Relaxed structures: LaScO3/KNbO3 on GdScO3(001)

Each layer is strained to the substrate's lattice, and an alloy is one ordered cell. In a superlattice, the layers' middles were held while the interfaces relaxed.

Bulk LaScO3, strained in its (001) plane, started from a⁻a⁻c⁻ tilts (LaScO3), relaxed in r2SCAN:
{"group": "C2/c", "cell": {"a": 9.877, "b": 5.601, "c": 5.601, "beta": 123.44}, "sites": [["La", "4e", 0, 0.2522, 0.25], ["O", "4e", 0, 0.3248, 0.75], ["O", "8f", 0.2132, 0.0573, 0.6565], ["Sc", "4c", 0.25, 0.25, 0]]}

A superlattice of the two layers (11 K, 13 La, 11 Nb, 72 O and 13 Sc atoms), relaxed in r2SCAN:
120
Lattice="5.601 0 0 0 5.601 0 0 0 48.9093" pbc="T T T"
Nb 5.555 0.02 0.034
O 0.134 0.012 1.945
K 0.005 2.791 2.014
K 2.837 5.589 2.013
O 2.693 2.808 2.069
O 1.369 1.397 4.05
O 4.186 1.386 3.973
Nb 2.885 2.797 3.961
O 1.363 4.199 4.049
O 4.183 4.218 3.974
Nb 0.094 5.598 4.065
K 2.824 -0.001 6.025
O 5.58 0.001 6.013
K 0.015 2.8 6.028
O 2.807 2.802 6.038
Nb 0 0 8.02
O 1.4 1.401 8.019
O 4.2 1.4 8.021
Nb 2.8 2.8 8.02
O 1.401 4.201 8.019
O 4.201 4.2 8.021
O 0.001 0 10.025
K 2.8 0 10.025
K 0 2.8 10.025
O 2.8 2.801 10.025
Nb 0 0 12.03
O 1.4 1.401 12.03
O 4.2 1.4 12.029
Nb 2.8 2.8 12.03
O 1.401 4.201 12.03
O 4.201 4.2 12.029
K 2.801 0 14.034
O 5.6 0 14.034
K 0 2.801 14.034
O 2.801 2.8 14.034
Nb 0.087 0.005 16.036
O 1.361 1.409 16.017
Nb 2.878 2.806 16.037
O 1.359 4.191 16.019
O 4.164 1.397 16.061
O 4.158 4.212 16.062
K 2.808 0.024 18.016
K 0.014 2.819 18.024
O 2.708 2.796 18.04
O 0.052 5.6 18.045
O 4.127 1.328 19.949
O 4.254 4.144 19.942
Nb 5.566 0.101 20.061
Nb 2.82 2.918 20.056
O 1.396 1.388 20.209
O 1.479 4.282 20.217
O 3.012 2.72 21.967
O 5.286 5.577 21.983
K 0.03 2.896 22.139
La 2.77 0.219 22.239
O 1.785 4.515 23.814
O 1.287 1.538 23.865
Sc 2.798 2.8 24.169
Sc 0.065 5.555 24.159
O 3.988 1.119 24.397
O 4.462 3.952 24.603
O 0.507 0.109 26.209
La 5.569 2.582 26.187
O 2.313 2.933 26.204
La 2.878 5.405 26.157
O 3.952 1.134 27.814
O 4.487 3.92 27.843
Sc 2.82 2.802 28.261
Sc 0.007 5.594 28.258
O 1.152 1.661 28.677
O 1.674 4.462 28.684
La 2.742 0.211 30.318
O 3.327 2.656 30.324
La 0.069 3.011 30.311
O 5.085 5.461 30.322
O 1.139 1.665 31.958
O 1.662 4.465 31.958
Sc 0 0 32.383
Sc 2.8 2.8 32.383
O 3.939 1.136 32.808
O 4.462 3.936 32.808
O 0.519 0.14 34.449
La 5.54 2.589 34.449
O 2.281 2.94 34.449
La 2.862 5.389 34.449
O 3.939 1.136 36.089
O 4.462 3.936 36.089
Sc 0 0 36.515
Sc 2.8 2.8 36.515
O 1.139 1.665 36.94
O 1.662 4.465 36.94
La 2.739 0.212 38.58
O 3.32 2.661 38.58
La 0.061 3.012 38.58
O 5.082 5.461 38.58
O 1.136 1.665 40.22
O 1.661 4.467 40.22
Sc 5.595 0 40.633
Sc 2.802 2.8 40.633
O 3.936 1.135 41.066
O 4.461 3.936 41.067
O 0.504 0.138 42.693
La 5.541 2.585 42.702
O 2.286 2.94 42.69
La 2.851 5.386 42.699
O 3.902 1.099 44.38
O 4.49 3.899 44.389
Sc 2.775 2.796 44.747
Sc 0.012 5.595 44.743
O 1.091 1.699 45.133
O 1.697 4.504 45.128
La 2.774 0.179 46.8
O 3.218 2.695 46.787
La 5.591 2.966 46.809
O 5.176 5.513 46.801
O 1.489 4.379 48.441
O 1.235 1.487 48.451
O 4.089 1.219 48.895
Sc 2.799 2.835 48.882
O 4.414 4.07 48.897
